Relaxed structures: Cmcm CsCuO(010) on P63/mmc MoSe2(0001)

2 cells of CsCuO(010) on 6 of MoSe2(0001), with [100] along [1-100]; the film is strained by +1.0% and −4.5% in the plane and +3.6% along its normal. The learned potential PET-MAD placed the film on the substrate, for up to three pairs of terminations. DFT then relaxed up to 6 Å on each side of the interface, with the rest of the substrate held and the rest of the film rigid, and the same atoms of each slab alone.

The interface (20 Cs, 20 Cu, 24 Mo, 20 O and 48 Se atoms), relaxed in r2SCAN+rVV10:
132
Lattice="0 5.733 0 -9.9299 0 0 0 0 64.8" pbc="T T F"
Se -8.27 0.955 6.604
Se -4.96 0.955 6.604
Se -1.65 0.955 6.604
Se -9.925 3.822 6.604
Se -6.615 3.822 6.604
Se -3.305 3.822 6.604
Mo -9.927 1.91 8.258
Mo -6.617 1.91 8.258
Mo -3.307 1.91 8.258
Mo -8.272 4.777 8.258
Mo -4.962 4.777 8.258
Mo -1.652 4.777 8.258
Se -8.273 0.954 9.907
Se -4.963 0.954 9.907
Se -1.653 0.954 9.907
Se -9.928 3.821 9.907
Se -6.617 3.821 9.907
Se -3.308 3.821 9.907
Se -6.62 1.911 13.192
Se -3.31 1.911 13.192
Se 0 1.911 13.192
Se -8.275 4.777 13.192
Se -4.965 4.777 13.192
Se -1.655 4.777 13.192
Mo -8.275 0.956 14.851
Mo -4.965 0.956 14.851
Mo -1.655 0.956 14.851
Mo -6.62 3.822 14.851
Mo -3.31 3.822 14.851
Mo 0 3.822 14.851
Se -6.62 1.911 16.511
Se -3.31 1.911 16.511
Se 0 1.911 16.511
Se -8.275 4.777 16.511
Se -4.965 4.777 16.511
Se -1.655 4.777 16.511
Se -8.275 0.956 19.755
Se -4.965 0.956 19.755
Se -1.655 0.956 19.755
Se -6.62 3.822 19.755
Se -3.31 3.822 19.755
Se 0 3.822 19.755
Mo -6.62 1.911 21.414
Mo -3.31 1.911 21.414
Mo 0 1.911 21.414
Mo -8.275 4.777 21.414
Mo -4.965 4.777 21.414
Mo -1.655 4.777 21.414
Se -8.275 0.956 23.073
Se -4.965 0.956 23.073
Se -1.655 0.956 23.073
Se -6.62 3.822 23.073
Se -3.31 3.822 23.073
Se 0 3.822 23.073
Se -9.927 1.904 26.306
Se -6.616 1.9 26.309
Se -3.309 1.9 26.309
Se -8.272 4.767 26.305
Se -4.963 4.768 26.305
Se -1.653 4.767 26.306
Mo -8.275 0.944 27.964
Mo -4.963 0.942 27.969
Mo -1.65 0.944 27.964
Mo -9.927 3.816 27.967
Mo -6.616 3.814 27.966
Mo -3.309 3.814 27.966
Se -9.927 1.906 29.617
Se -6.625 1.903 29.618
Se -3.3 1.903 29.618
Se -8.268 4.768 29.619
Se -4.963 4.76 29.622
Se -1.658 4.768 29.619
Cs -0.006 0 32.893
Cs -4.962 0.964 32.874
O -9.905 2.786 33.747
O -4.939 3.914 33.746
Cu -8.65 3.08 34.987
Cu -1.229 3.075 34.989
Cu -6.193 3.619 34.986
Cu -3.686 3.613 34.986
O -7.42 3.345 36.29
O -2.459 3.342 36.291
Cs -7.453 0.477 36.986
Cs -2.486 0.478 36.986
Cs -4.965 3.342 38.287
Cs 0 3.342 38.287
O -4.966 0.475 38.94
O -0.001 0.475 38.94
Cu -8.689 0.474 40.267
Cu -6.205 0.478 40.271
Cu -3.724 0.474 40.267
Cu -1.24 0.478 40.271
O -7.449 0.476 41.598
O -2.484 0.476 41.598
Cs -7.447 3.342 42.249
Cs -2.482 3.342 42.249
Cs -4.965 0.476 43.578
Cs 0 0.476 43.578
O -4.966 3.342 44.23
O -0.001 3.342 44.23
Cu -8.689 3.341 45.558
Cu -6.205 3.344 45.562
Cu -3.724 3.341 45.558
Cu -1.24 3.344 45.562
O -7.449 3.343 46.889
O -2.484 3.343 46.889
Cs -7.447 0.476 47.539
Cs -2.482 0.476 47.539
Cs -4.965 3.342 48.869
Cs 0 3.342 48.869
O -4.966 0.475 49.522
O -0.001 0.475 49.522
Cu -8.689 0.474 50.848
Cu -3.724 0.474 50.848
Cu -6.205 0.478 50.853
Cu -1.24 0.478 50.853
O -7.449 0.476 52.179
O -2.484 0.476 52.179
Cs -7.447 3.342 52.83
Cs -2.482 3.342 52.83
Cs -4.97 0.477 54.103
Cs -0.005 0.477 54.103
O -4.97 3.336 54.825
O -0.005 3.336 54.825
Cu -8.696 3.353 56.153
Cu -6.2 3.357 56.161
Cu -3.731 3.353 56.153
Cu -1.235 3.357 56.161
O -7.451 3.372 57.452
O -2.486 3.372 57.452
Cs -7.47 0.492 58.197
Cs -2.505 0.492 58.197

The strained slab of Cmcm CsCuO(010) alone (20 Cs, 20 Cu and 20 O atoms), relaxed in r2SCAN+rVV10:
60
Lattice="0 5.733 0 -9.9299 0 0 0 0 38.4" pbc="T T F"
Cs -4.65 1.184 6.709
Cs -9.66 5.511 6.7
O -0.137 2.499 7.355
O -5.087 4.204 7.362
Cu -6.354 3.723 8.547
Cu -8.786 2.868 8.577
Cu -1.392 2.97 8.555
Cu -3.816 3.825 8.59
O -7.557 3.294 9.837
O -2.592 3.387 9.852
Cs -7.426 0.452 10.628
Cs -2.46 0.5 10.635
Cs -4.97 3.339 11.899
Cs -0.005 3.339 11.899
O -4.972 0.472 12.551
O -0.007 0.472 12.551
Cu -8.694 0.471 13.878
Cu -6.21 0.474 13.883
Cu -3.729 0.471 13.878
Cu -1.245 0.474 13.883
O -7.454 0.473 15.209
O -2.489 0.473 15.209
Cs -7.452 3.339 15.86
Cs -2.488 3.339 15.86
Cs -4.97 0.472 17.19
Cs -0.005 0.472 17.19
O -4.972 3.338 17.842
O -0.007 3.338 17.842
Cu -8.694 3.337 19.169
Cu -6.21 3.341 19.174
Cu -3.729 3.337 19.169
Cu -1.245 3.341 19.174
O -7.454 3.34 20.5
O -2.489 3.34 20.5
Cs -7.452 0.473 21.151
Cs -2.488 0.473 21.151
Cs -4.97 3.339 22.481
Cs -0.005 3.339 22.481
O -4.972 0.472 23.133
O -0.007 0.472 23.133
Cu -8.694 0.471 24.46
Cu -6.21 0.474 24.465
Cu -3.729 0.471 24.46
Cu -1.245 0.474 24.465
O -7.454 0.473 25.791
O -2.489 0.473 25.791
Cs -7.452 3.339 26.442
Cs -2.488 3.339 26.442
Cs -4.975 0.474 27.715
Cs -0.01 0.474 27.715
O -4.975 3.333 28.437
O -0.01 3.333 28.437
Cu -8.701 3.35 29.764
Cu -6.205 3.354 29.773
Cu -3.736 3.35 29.764
Cu -1.24 3.354 29.773
O -7.456 3.369 31.064
O -2.491 3.369 31.064
Cs -7.475 0.489 31.809
Cs -2.51 0.489 31.809
